Relaxed point defects in ZnMoTeO6 (P21212)

Each is one defect in a periodic cell, named by the atoms that it adds and removes. Nearby atoms may have rearranged, and its site needn't be the most stable one. Unless it was free, the lattice is the bulk crystal's, which may come from another functional.

Mo in place of one O atom (Mo9O47Te8Zn8, charge -4, atomic moments summing to 1.8 μB), loosely relaxed in r2SCAN+rVV10:
72
Lattice="0 5.2413 -8.812 0 5.2413 8.812 10.0372 5.2413 0" pbc="T T T"
Zn 9.94 10.402 -8.46
O 4.085 6.964 -7.828
O 6.091 8.853 -7.793
O 1.222 5.855 -6.935
O 8.762 9.636 -6.947
Te 4.925 8.075 -6.478
Mo 7.533 10.565 -5.985
Mo 2.406 5.136 -5.902
O 3.187 6.375 -4.981
O 6.621 9.448 -5.039
O 8.262 11.704 -4.956
O 1.568 3.949 -4.908
O 0.742 6.665 -3.845
O 5.86 6.728 -3.8
O 9.041 9.253 -3.806
Mo 9.924 7.704 -3.53
O 4.487 9.089 -3.494
Mo 0.009 7.806 -2.814
Mo 5.134 7.765 -2.632
O 1.304 3.496 -2.256
Te 2.394 5.164 -2.32
O 8.731 6.751 -2.291
Te 7.571 10.372 -2.211
Te 2.469 10.41 -2.129
O 1.333 8.717 -1.852
O 8.708 12.112 -1.945
O 3.706 6.958 -1.842
O 6.476 8.621 -1.66
O 1.343 6.159 -1.062
O 3.588 4.346 -1.046
O 6.262 6.062 -1.026
Mo 9.964 7.769 -1.048
O 8.786 9.552 -0.982
O 3.532 9.629 -0.755
O 6.55 11.257 -0.802
Zn 2.519 7.809 -0.201
Zn 2.803 2.684 -0.143
Zn 7.39 13.014 -0.105
Zn 7.153 7.623 0.091
Zn 10.019 10.619 0.237
Zn 4.861 5.236 0.324
O 8.814 6.792 0.296
Zn 5.052 10.517 0.333
O 1.063 8.741 0.818
O 8.969 12.241 0.847
O 3.996 7.02 0.885
O 5.994 8.859 1.011
Te 0.97 3.352 1.407
O 6.333 6.308 1.795
O 1.296 6.395 1.878
O 8.47 9.746 1.931
O 3.872 4.436 1.998
O 3.731 9.484 1.962
O 6.328 11.592 2.037
Te 0.059 7.834 2.14
Te 4.941 7.875 2.303
Mo 7.517 10.647 3.026
Mo 2.331 5.391 3.289
O 3.646 6.524 3.703
O 8.586 11.797 3.948
O 6.692 9.473 4.003
O 2.071 3.967 4.23
O 1.2 6.44 4.667
O 4.182 9.018 5.02
O 9.299 9.012 5.042
O 5.822 6.77 5.107
Mo 4.939 7.87 6.057
Te 7.484 10.359 6.635
O 3.685 6.937 7.05
O 6.209 8.684 7.089
O 1.248 6.045 7.864
O 8.561 9.442 7.889

Mo in place of one O atom (Mo9O47Te8Zn8, charge +3, atomic moments summing to 0.9 μB), loosely relaxed in r2SCAN+rVV10:
72
Lattice="0 5.2413 -8.812 0 5.2413 8.812 10.0372 5.2413 0" pbc="T T T"
O 3.923 6.843 -7.765
O 6.036 8.778 -7.828
O 8.797 9.545 -6.95
O 1.121 6.049 -6.933
Te 5.003 7.829 -6.53
Mo 2.347 5.119 -5.924
Mo 7.506 10.46 -5.943
O 3.172 6.26 -4.98
O 6.523 9.426 -4.996
O 8.271 11.576 -4.921
O 1.504 4.034 -4.818
O 8.988 9.065 -4.061
O 5.779 6.807 -3.804
O 0.842 6.815 -3.728
O 4.252 9.071 -3.551
Mo 0.199 2.785 -3.425
Mo 0.018 7.899 -2.709
Mo 5.117 7.888 -2.668
Te 2.621 5.383 -2.205
O 8.969 6.97 -2.203
Te 7.577 10.451 -2.184
Te 2.523 10.502 -2.147
O 1.349 3.635 -2.046
O 1.283 8.918 -1.756
O 8.811 12.098 -1.778
O 3.806 6.98 -1.718
O 6.469 8.753 -1.693
O 3.678 4.371 -0.97
O 6.435 6.13 -1.019
Mo 0.052 2.67 -0.9
O 1.485 6.232 -0.943
O 8.901 9.536 -0.936
O 6.528 11.322 -0.866
O 3.539 9.667 -0.786
Zn 2.948 2.703 -0.175
Zn 7.427 13.152 -0.213
Zn 2.59 7.902 -0.096
Zn 7.11 7.624 0.08
Zn 9.948 10.875 0.096
Zn 5.046 5.24 0.278
Zn 0.043 10.275 0.265
Zn 5.045 10.5 0.266
O 8.991 7.042 0.592
O 8.817 12.264 0.921
O 3.94 6.892 1.039
O 1.102 8.723 1.007
O 6.015 8.858 1.099
O 3.6 4.206 1.737
O 8.813 9.565 1.748
O 1.124 6.106 1.778
O 6.384 6.274 1.791
O 6.194 11.457 1.93
Te 0.101 2.728 2.031
O 3.643 9.387 2.016
Te 9.941 13.084 2.201
Te 4.95 7.844 2.351
Mo 2.463 5.244 2.762
Mo 7.517 10.432 2.764
O 1.679 4.042 3.709
O 3.405 6.252 3.779
O 6.778 9.325 3.833
O 8.351 11.541 3.76
O 0.977 6.627 4.716
O 4.249 8.931 4.985
O 5.834 6.7 5.081
O 9.218 8.975 5.079
Mo 5.06 7.868 6.046
Te 7.592 10.469 6.548
O 3.774 6.941 7.03
O 6.397 8.803 6.952
O 8.674 9.597 7.841
O 1.383 6.347 7.973

Mo in place of one O atom (Mo9O47Te8Zn8, charge +1, atomic moments summing to 1 μB), loosely relaxed in r2SCAN+rVV10:
72
Lattice="0 5.2413 -8.812 0 5.2413 8.812 10.0372 5.2413 0" pbc="T T T"
O 6.022 8.809 -7.866
O 3.965 6.846 -7.772
O 1.218 6.186 -7.042
O 8.911 9.652 -6.909
Te 5.011 7.895 -6.541
Mo 2.506 5.296 -6.074
Mo 7.573 10.522 -5.903
O 1.658 4.19 -5.072
O 3.266 6.412 -5.024
O 6.577 9.423 -5.041
O 8.239 11.644 -4.818
O 9.012 9.109 -4.046
O 0.767 6.698 -3.805
O 5.819 6.744 -3.776
O 4.236 8.972 -3.659
Mo 9.916 7.761 -3.38
Mo 0 7.795 -2.75
Mo 5.053 7.825 -2.692
O 1.163 3.655 -2.277
Te 2.471 5.202 -2.305
Te 2.485 10.429 -2.212
Te 7.541 10.424 -2.119
O 8.898 6.805 -2.002
O 1.339 8.707 -1.852
O 3.787 6.886 -1.751
O 6.387 8.723 -1.723
O 8.779 12.08 -1.744
O 3.593 4.245 -1.065
O 1.433 6.092 -0.968
O 6.418 6.099 -0.925
O 3.572 9.568 -0.894
Mo 0.116 2.667 -0.836
O 8.714 9.549 -0.829
O 6.487 11.316 -0.798
Zn 2.589 7.805 -0.218
Zn 7.431 13.098 -0.151
Zn 2.697 2.604 -0.118
Zn 7.216 7.698 -0.022
Zn 9.897 10.825 0.145
Zn 4.943 5.2 0.177
Zn 0.02 10.3 0.222
Zn 4.993 10.442 0.239
O 8.98 7.074 0.725
O 1.167 8.759 0.903
O 3.957 6.891 1.039
O 6.063 8.84 1.023
O 8.889 12.322 1.01
O 3.61 4.236 1.703
O 1.21 6.193 1.783
O 6.427 6.297 1.86
O 3.805 9.49 1.908
O 8.801 9.742 1.914
Te 0.14 2.81 1.982
O 6.336 11.592 2.038
Te 0.054 7.952 2.203
Te 5.021 7.876 2.295
Mo 2.53 5.312 2.761
Mo 7.633 10.656 2.963
O 1.732 4.128 3.714
O 3.518 6.272 3.776
O 6.823 9.497 3.905
O 8.52 11.727 4.044
O 1.091 6.706 4.732
O 4.203 8.93 4.992
O 9.249 8.971 5.105
O 5.778 6.723 5.165
Mo 4.944 7.867 6.109
Te 7.541 10.401 6.644
O 3.652 6.886 7.037
O 6.291 8.779 7.018
O 1.272 6.03 7.824
O 8.597 9.499 7.932

Mo in place of one O atom (Mo9O47Te8Zn8, charge +5, atomic moments summing to 0.9 μB), loosely relaxed in r2SCAN+rVV10:
72
Lattice="0 5.2413 -8.812 0 5.2413 8.812 10.0372 5.2413 0" pbc="T T T"
Zn 10.002 10.439 -8.689
O 6.239 8.778 -7.674
O 3.4 6.972 -7.37
O 8.832 9.59 -7.049
Te 5.028 7.934 -6.423
Mo 2.857 5.521 -6.195
Mo 7.35 10.266 -6.216
O 1.526 4.497 -5.372
O 8.283 11.408 -5.157
O 6.608 9.224 -5.07
Mo 0.151 5.762 -4.954
O 3.631 6.106 -4.824
O 9.512 9.369 -3.918
O 4.166 8.9 -3.784
O 0.724 6.821 -3.655
O 5.909 6.799 -3.587
Mo 10.006 7.986 -2.843
Mo 4.976 7.908 -2.66
Mo 9.806 13.483 -2.549
Te 7.436 5.323 -2.336
Te 7.508 10.477 -2.258
Te 2.574 5.227 -2.139
O 8.632 7.05 -2.054
Te 2.601 10.527 -2.129
O 1.387 8.795 -1.976
O 8.697 12.163 -1.94
O 1.301 3.419 -1.835
O 3.776 6.81 -1.752
O 6.264 8.871 -1.722
O 8.679 9.55 -1.065
O 3.694 9.433 -0.999
O 6.439 11.386 -0.968
O 3.661 4.248 -0.917
O 1.465 6.11 -0.902
O 6.571 6.092 -0.851
Zn 2.504 2.602 -0.223
Zn 2.511 7.812 -0.186
Zn 7.595 7.855 -0.239
Zn 7.373 12.969 -0.151
Zn 5.222 10.18 0.033
Zn 10.012 10.501 0.075
Zn 4.973 5.309 0.151
O 9.117 6.961 0.79
O 1.005 8.737 0.761
O 1.189 3.618 0.922
O 8.868 12.131 0.859
O 3.888 6.909 1.003
O 6.196 8.716 1.045
O 5.984 11.384 1.73
O 6.186 6.143 1.812
O 1.175 6.172 1.755
O 3.767 9.422 1.806
O 8.836 9.488 1.809
O 3.952 4.314 1.869
Te 0.013 2.753 2.086
Te 0.027 7.761 2.065
Te 4.995 7.818 2.259
Mo 7.387 10.471 2.621
Mo 2.503 5.22 2.677
O 1.668 4.054 3.615
O 8.124 11.657 3.587
O 6.652 9.434 3.747
O 3.19 6.312 3.777
O 9.209 8.999 4.873
O 0.694 6.833 4.979
O 5.794 6.716 5.134
O 4.198 8.88 5.151
Mo 5.051 7.838 6.19
O 6.404 8.812 7.056
O 3.809 6.868 7.228
O 8.889 9.569 7.474
O 1.51 6.043 8.047

Mo in place of one O atom (Mo9O47Te8Zn8, charge +7, atomic moments summing to 0.9 μB), loosely relaxed in r2SCAN+rVV10:
72
Lattice="0 5.2413 -8.812 0 5.2413 8.812 10.0372 5.2413 0" pbc="T T T"
Zn 0.014 5.237 -8.566
O 6.089 8.936 -7.666
O 3.878 6.858 -7.583
O 8.624 9.416 -7.417
O 1.344 6.27 -7.263
Te 5.022 7.918 -6.399
Mo 7.511 10.319 -6.277
Mo 2.576 5.52 -6.163
O 8.831 11.068 -5.225
O 1.353 4.617 -5.071
O 6.805 9.314 -5.104
O 3.191 6.583 -4.986
Mo 9.952 10.176 -3.913
O 5.852 6.748 -3.703
O 8.942 8.822 -3.74
O 4.235 9.012 -3.658
Mo 5.037 7.855 -2.682
O 9.667 11.707 -2.713
Mo 9.865 13.547 -2.499
Mo 0.264 2.14 -2.395
O 0.999 3.868 -2.322
Te 7.323 5.252 -2.315
Te 2.779 10.502 -2.302
O 1.518 8.691 -2.239
Te 2.632 5.372 -2.107
O 8.629 6.911 -1.995
Te 7.284 10.42 -2.043
O 3.831 6.936 -1.665
O 6.252 8.829 -1.664
O 3.706 4.285 -0.982
O 6.459 6.124 -0.89
O 8.491 9.628 -0.861
O 1.59 6.144 -0.772
O 3.56 9.633 -0.84
O 6.276 11.482 -0.849
Zn 2.615 7.853 -0.04
Zn 7.45 7.897 -0.025
Zn 2.778 2.855 0.126
Zn 0.015 5.23 0.059
Zn 7.27 12.995 0.099
Zn 4.984 5.311 0.288
Zn 4.991 10.483 0.379
O 8.964 12.139 0.635
O 1.033 3.549 0.675
O 1.047 8.78 0.725
O 8.961 6.908 0.811
O 3.96 6.919 1.126
O 6.068 8.877 1.121
O 3.733 4.228 1.802
O 1.179 6.232 1.806
O 8.786 9.473 1.772
O 6.271 11.583 1.887
O 6.379 6.356 1.957
Te 10.025 7.942 2.023
O 3.688 9.491 2.03
Te 10.007 13.032 1.957
Te 5.025 7.886 2.399
Mo 2.512 5.316 2.746
Mo 7.508 10.441 2.746
O 1.704 4.168 3.695
O 8.402 11.526 3.691
O 3.293 6.353 3.859
O 6.734 9.404 3.869
O 9.42 8.966 4.847
O 0.71 6.733 4.945
O 5.656 6.741 5.221
O 4.238 9.049 5.153
Mo 4.956 7.93 6.222
O 6.391 8.786 7.107
O 3.581 6.999 7.155
O 1.171 6.154 7.514
O 8.863 9.407 7.462

Mo in place of one O atom (Mo9O47Te8Zn8, charge -1, atomic moments summing to 0.9 μB), loosely relaxed in r2SCAN+rVV10:
72
Lattice="0 5.2413 -8.812 0 5.2413 8.812 10.0372 5.2413 0" pbc="T T T"
O 6.182 8.707 -7.866
O 3.826 6.906 -7.775
O 8.972 9.714 -6.849
Te 5.076 7.823 -6.58
Mo 2.383 5.56 -6.28
Mo 7.445 10.431 -5.915
O 1.559 4.326 -5.123
O 3.055 6.59 -5.122
Mo 9.902 10.647 -5.124
O 6.784 9.104 -5.048
O 8.095 11.474 -4.544
O 4.348 9.059 -3.767
O 9.347 9.054 -3.763
O 5.747 6.672 -3.728
O 0.548 6.605 -3.622
Mo 0.024 2.628 -2.682
Mo 5.028 7.879 -2.736
Mo 9.928 13.168 -2.626
Te 2.518 5.312 -2.198
Te 7.487 10.435 -2.147
O 8.681 6.896 -1.971
O 3.66 7.002 -1.869
O 1.343 8.829 -1.91
O 1.342 3.578 -1.798
O 8.597 12.126 -1.8
O 6.339 8.663 -1.724
O 3.765 4.407 -1.075
O 1.382 6.233 -0.986
O 8.713 9.503 -1.018
O 3.626 9.598 -0.973
O 6.366 11.305 -0.887
O 6.552 6.033 -0.849
Zn 2.615 2.767 -0.193
Zn 2.503 7.908 -0.195
Zn 7.445 12.996 -0.229
Zn 7.586 7.874 -0.025
Zn 9.987 15.63 0.044
Zn 0.052 5.146 0.248
Zn 5.083 5.248 0.268
Zn 4.981 10.416 0.285
O 9.236 6.916 0.607
O 3.952 6.95 0.829
O 1.694 4.096 0.892
O 1.089 8.87 0.898
O 8.915 12.298 0.882
O 6.072 8.784 0.991
O 8.685 9.568 1.616
O 1.077 6.24 1.75
O 3.696 9.515 1.836
O 6.189 11.377 1.821
O 4.094 4.333 1.903
O 6.33 6.28 1.91
Te 0.315 2.221 2.146
Te 0.041 7.797 2.159
Te 4.871 7.902 2.214
Mo 2.458 5.075 2.499
Mo 7.524 10.377 2.69
O 3.098 6.424 3.411
O 1.811 4.049 3.695
O 8.39 11.496 3.683
O 6.778 9.236 3.752
O 5.552 6.683 5.035
O 9.251 8.936 5.01
O 4.188 9.036 4.975
O 0.833 6.779 5.107
Mo 4.937 7.921 6.03
Te 2.534 5.291 6.601
Te 7.501 10.455 6.551
O 6.349 8.734 6.918
O 3.647 7.022 7.03
O 8.743 9.438 7.642
O 1.399 6.152 7.864

Mo in place of one O atom (Mo9O47Te8Zn8, charge -3, atomic moments summing to 2.7 μB), loosely relaxed in r2SCAN+rVV10:
72
Lattice="0 5.2413 -8.812 0 5.2413 8.812 10.0372 5.2413 0" pbc="T T T"
Zn 9.935 10.369 -8.462
O 4.022 6.974 -7.811
O 6.068 8.851 -7.803
O 8.686 9.583 -7.005
O 1.127 5.734 -6.802
Te 4.931 8.032 -6.482
Mo 7.504 10.542 -6.011
Mo 2.339 5.074 -5.773
O 3.178 6.351 -4.971
O 6.576 9.465 -5.041
O 8.3 11.633 -4.979
O 1.562 3.893 -4.682
O 9.047 9.048 -3.98
O 0.762 6.638 -3.773
O 5.866 6.801 -3.8
Mo 0.249 2.676 -3.527
O 4.533 9.145 -3.362
Mo 0.021 7.829 -2.796
Mo 5.205 7.792 -2.569
O 8.943 6.795 -2.391
Te 2.525 5.292 -2.23
Te 7.562 10.426 -2.181
O 1.356 3.557 -2.122
Te 2.489 10.439 -2.073
O 1.369 8.736 -1.861
O 8.692 12.164 -1.932
O 3.743 6.983 -1.795
O 6.557 8.68 -1.617
O 6.337 6.15 -1.099
O 8.868 9.618 -1.052
O 3.663 4.397 -0.976
O 1.397 6.168 -0.982
Mo 9.984 7.785 -0.959
O 6.504 11.306 -0.856
O 3.508 9.661 -0.687
Zn 7.408 13.118 -0.182
Zn 2.815 2.774 -0.105
Zn 2.503 7.846 -0.115
O 8.783 6.785 0.246
Zn 7.164 7.741 0.204
Zn 4.95 5.276 0.343
Zn 10.036 10.578 0.289
Zn 5.033 10.569 0.351
O 0.951 8.673 0.787
O 8.855 12.191 0.842
O 3.974 6.994 0.901
O 5.872 8.897 1.053
Te 0.947 3.257 1.506
O 8.357 9.545 1.638
O 1.176 6.322 1.849
O 6.333 6.324 1.77
O 3.863 4.436 2.022
O 3.556 9.372 2.045
O 6.195 11.532 1.967
Te 9.978 13.012 2.125
Te 4.861 7.839 2.365
Mo 7.448 10.466 2.791
Mo 2.332 5.31 3.181
O 3.498 6.626 3.616
O 8.547 11.555 3.644
O 6.712 9.378 3.928
O 2.186 3.99 4.257
O 1.128 6.443 4.624
O 9.36 8.989 4.986
O 5.769 6.743 5.109
O 4.209 9.038 5.057
Mo 4.977 7.893 6.09
Te 7.601 10.499 6.546
O 6.279 8.739 7.036
O 3.686 6.994 7.087
O 8.632 9.501 7.786
O 1.241 6.071 7.906

Mo in place of one Zn atom (Mo9O48Te8Zn7, charge +4), loosely relaxed in r2SCAN+rVV10:
72
Lattice="0 5.2413 -8.812 0 5.2413 8.812 10.0372 5.2413 0" pbc="T T T"
Mo 10.005 10.606 -8.509
O 3.851 6.938 -7.803
O 6.135 8.784 -7.821
O 1.172 6.08 -7.001
O 8.855 9.642 -6.959
Te 5.012 7.853 -6.591
Mo 2.584 5.249 -6.059
Mo 7.45 10.503 -5.997
O 1.834 4.054 -5.107
O 3.275 6.385 -4.99
O 8.179 11.685 -5.028
O 6.678 9.401 -4.945
O 0.7 6.667 -3.93
O 9.319 9.079 -3.909
O 5.773 6.833 -3.773
O 3.997 9.096 -3.581
Mo 10.02 7.922 -2.865
Mo 0.049 7.753 -2.787
Mo 4.983 7.886 -2.696
Te 2.657 10.301 -2.365
Te 7.498 5.299 -2.255
Te 2.534 5.165 -2.235
Te 7.52 10.53 -2.197
O 8.658 7.021 -1.961
O 1.461 8.664 -1.969
O 1.358 3.498 -1.88
O 3.795 6.882 -1.76
O 6.258 8.838 -1.811
O 8.735 12.179 -1.786
O 3.68 4.312 -0.967
O 1.39 6.136 -1.045
O 6.428 6.181 -0.979
O 6.353 11.415 -0.968
O 3.58 9.557 -0.906
O 8.598 9.583 -0.939
Zn 7.499 7.909 -0.293
Zn 2.64 2.714 -0.214
Zn 2.513 7.801 -0.242
Zn 7.407 12.992 -0.158
Zn 10.026 10.503 0.105
Zn 5.062 5.237 0.2
Zn 5.006 10.479 0.216
O 1.125 3.531 0.847
O 9.049 6.841 0.776
O 0.9 8.873 0.782
O 6.173 8.763 0.961
O 8.85 12.185 0.987
O 3.822 6.927 1.063
O 1.24 6.345 1.67
O 3.8 4.332 1.79
O 6.196 6.172 1.808
O 3.882 9.561 1.823
O 6.181 11.432 1.834
O 8.96 9.578 1.874
Te 5.046 7.877 2.214
Te 9.975 13.102 2.199
Te 0.18 2.894 2.339
Mo 2.521 5.356 2.581
Mo 7.543 10.53 2.727
O 1.516 4.121 3.435
O 8.276 11.69 3.744
O 3.228 6.277 3.802
O 6.809 9.432 3.79
O 0.717 6.76 4.948
O 5.747 6.717 5.129
O 4.321 8.985 5.148
O 9.314 8.971 5.104
Mo 5.044 7.846 6.191
O 3.646 6.884 7.018
O 6.465 8.802 7.04
O 1.171 5.927 7.95
O 8.759 9.807 7.963

Mo in place of one Zn atom (Mo9O48Te8Zn7, charge +3, atomic moments summing to 0.9 μB), loosely relaxed in r2SCAN+rVV10:
72
Lattice="0 5.2413 -8.812 0 5.2413 8.812 10.0372 5.2413 0" pbc="T T T"
Mo 0.021 5.344 -8.512
O 3.856 6.952 -7.807
O 6.147 8.799 -7.825
O 1.142 6.109 -6.996
O 8.876 9.662 -6.989
Te 5.012 7.884 -6.595
Mo 2.557 5.254 -6.045
Mo 7.467 10.511 -6.047
O 1.815 4.067 -5.083
O 8.196 11.7 -5.075
O 3.26 6.381 -4.98
O 6.711 9.407 -4.989
O 0.678 6.642 -3.912
O 9.3 9.071 -3.858
O 5.779 6.848 -3.807
O 4.074 9.092 -3.598
Mo 0.045 7.771 -2.801
Mo 10.017 7.927 -2.808
Mo 5.009 7.875 -2.698
Te 2.666 10.311 -2.379
Te 2.525 5.19 -2.226
Te 7.522 5.279 -2.215
Te 7.523 10.538 -2.205
O 1.483 8.658 -2.002
O 8.697 6.992 -1.884
O 1.347 3.5 -1.819
O 3.765 6.875 -1.806
O 6.299 8.836 -1.826
O 8.735 12.193 -1.8
O 3.679 4.329 -0.968
O 1.391 6.141 -1.018
O 6.397 6.207 -1.002
O 8.628 9.584 -0.977
O 6.371 11.421 -0.961
O 3.611 9.555 -0.937
Zn 2.508 7.816 -0.252
Zn 7.498 7.92 -0.272
Zn 2.654 2.769 -0.166
Zn 7.453 13.056 -0.194
Zn 10.026 10.498 0.126
Zn 5.04 5.275 0.202
Zn 5.006 10.495 0.21
O 0.939 8.791 0.792
O 1.144 3.559 0.931
O 9.021 6.94 0.853
O 3.858 6.963 0.983
O 6.148 8.793 0.951
O 8.835 12.164 0.981
O 1.189 6.269 1.742
O 3.819 4.333 1.797
O 6.198 6.192 1.79
O 8.861 9.516 1.789
O 3.844 9.576 1.826
O 6.173 11.44 1.839
Te 0.03 2.764 2.231
Te 5.022 7.883 2.19
Te 9.995 13.053 2.182
Mo 2.509 5.299 2.669
Mo 7.52 10.506 2.704
O 1.673 4.149 3.647
O 8.312 11.628 3.723
O 3.261 6.34 3.782
O 6.774 9.409 3.764
O 0.733 6.77 5.009
O 5.732 6.73 5.115
O 4.289 8.999 5.133
O 9.308 8.969 5.073
Mo 5.017 7.858 6.173
O 3.632 6.9 7.023
O 6.42 8.804 7.025
O 1.207 5.84 7.904
O 8.7 9.719 7.948

Mo in place of one Te atom (Mo9O48Te7Zn8, charge +2), loosely relaxed in r2SCAN+rVV10:
72
Lattice="0 5.2413 -8.812 0 5.2413 8.812 10.0372 5.2413 0" pbc="T T T"
O 6.038 8.785 -7.913
O 3.826 6.889 -7.754
O 8.931 9.618 -7.041
O 1.15 6.388 -6.665
Te 5.012 7.874 -6.61
Mo 7.751 10.705 -6.117
Mo 2.563 5.285 -6.026
O 1.765 4.155 -5.041
O 7.031 9.716 -4.953
O 3.413 6.286 -4.949
O 5.856 6.834 -3.804
O 4.219 8.991 -3.809
O 0.822 6.757 -3.683
O 9.311 9.019 -3.747
Mo 5.01 7.889 -2.767
Mo 0.001 2.621 -2.726
Mo 10.036 13.105 -2.685
Te 2.524 5.23 -2.222
Te 7.514 5.255 -2.223
Te 2.528 10.472 -2.138
Te 7.51 10.495 -2.137
O 3.715 6.908 -1.883
O 1.337 3.535 -1.813
O 8.699 6.952 -1.814
O 6.307 8.845 -1.81
O 1.259 8.843 -1.722
O 8.781 12.124 -1.715
O 3.653 4.313 -0.984
O 6.384 6.172 -0.986
O 1.464 6.178 -0.945
O 3.661 9.528 -0.936
O 6.377 11.439 -0.935
O 8.581 9.593 -0.82
Zn 2.636 2.625 -0.279
Zn 7.404 7.857 -0.279
Zn 2.576 7.839 -0.207
Zn 7.462 13.131 -0.208
Zn 0.101 10.216 0.015
Zn 9.931 10.762 0.007
Zn 5.02 5.242 0.17
Zn 5.019 10.483 0.234
O 1.072 3.478 0.82
O 8.974 6.998 0.817
O 4.001 6.941 0.899
O 1.168 8.744 0.995
O 8.868 12.225 0.997
O 6.213 8.835 1.056
O 3.672 4.236 1.785
O 1.106 6.104 1.768
O 6.368 6.247 1.782
Mo 0.002 2.621 1.93
O 3.839 9.52 1.855
O 6.2 11.446 1.856
O 8.889 9.331 2.142
Te 0.001 7.863 2.225
Te 5.026 7.852 2.201
Mo 2.286 5.019 2.693
Mo 7.476 10.437 2.784
O 1.339 3.73 3.434
O 8.698 6.754 3.432
O 8.276 11.562 3.772
O 3.004 6.012 3.855
O 6.626 9.436 3.862
O 5.822 6.736 5.005
O 4.184 8.892 5.007
O 0.731 6.703 5.068
O 9.207 8.967 5.127
Mo 5.029 7.838 6.045
O 6.323 8.818 6.932
O 3.733 6.883 7.003
O 8.576 9.55 7.865
O 1.457 6.133 7.991

Mo in place of one Te atom (Mo9O48Te7Zn8, charge +1, atomic moments summing to 0.9 μB), loosely relaxed in r2SCAN+rVV10:
72
Lattice="0 5.2413 -8.812 0 5.2413 8.812 10.0372 5.2413 0" pbc="T T T"
O 6.058 8.799 -7.91
O 3.877 6.904 -7.803
O 8.921 9.614 -7.013
O 1.184 6.264 -6.848
Te 5.039 7.853 -6.621
Mo 7.766 10.75 -6.121
Mo 2.522 5.276 -6.045
O 1.728 4.149 -5.038
O 3.359 6.336 -4.999
O 7.048 9.761 -4.955
O 5.844 6.804 -3.801
O 4.24 8.984 -3.805
O 0.815 6.75 -3.672
O 9.3 9.01 -3.73
Mo 5.017 7.875 -2.761
Mo 0.002 2.621 -2.706
Mo 0 7.864 -2.669
Te 2.51 5.237 -2.203
Te 7.531 5.247 -2.203
Te 2.516 10.474 -2.143
Te 7.522 10.492 -2.142
O 3.705 6.917 -1.873
O 1.336 3.544 -1.803
O 8.703 6.941 -1.805
O 6.319 8.827 -1.819
O 1.279 8.835 -1.734
O 8.764 12.131 -1.728
O 3.653 4.321 -0.978
O 6.384 6.165 -0.98
O 1.437 6.169 -0.931
O 3.648 9.541 -0.933
O 8.605 9.571 -0.859
O 6.391 11.426 -0.933
Zn 2.613 2.634 -0.248
Zn 2.556 7.84 -0.195
Zn 7.431 7.847 -0.24
Zn 7.483 13.13 -0.196
Zn 0.078 10.332 0.124
Zn 9.953 10.656 0.108
Zn 5.02 5.242 0.181
Zn 5.019 10.483 0.231
O 1.12 3.522 0.874
O 3.978 6.925 0.903
O 8.923 6.948 0.868
O 1.15 8.731 0.98
O 6.157 8.821 1.007
O 8.882 12.233 0.983
O 3.681 4.217 1.803
O 1.112 6.102 1.791
O 6.359 6.267 1.8
O 3.815 9.516 1.833
O 6.219 11.448 1.834
Mo 0.004 2.623 1.97
O 8.846 9.447 1.966
Te 0 7.861 2.224
Te 4.998 7.871 2.191
Mo 2.275 4.981 2.692
Mo 7.512 10.444 2.766
O 1.316 3.707 3.457
O 8.727 6.783 3.453
O 6.674 9.386 3.814
O 8.31 11.57 3.772
O 2.992 5.976 3.853
O 5.802 6.745 5.004
O 4.194 8.922 5.011
O 0.74 6.714 5.082
O 9.218 8.976 5.14
Mo 5.024 7.851 6.049
O 6.335 8.808 6.94
O 3.724 6.898 6.992
O 8.605 9.56 7.882
O 1.435 6.156 7.95
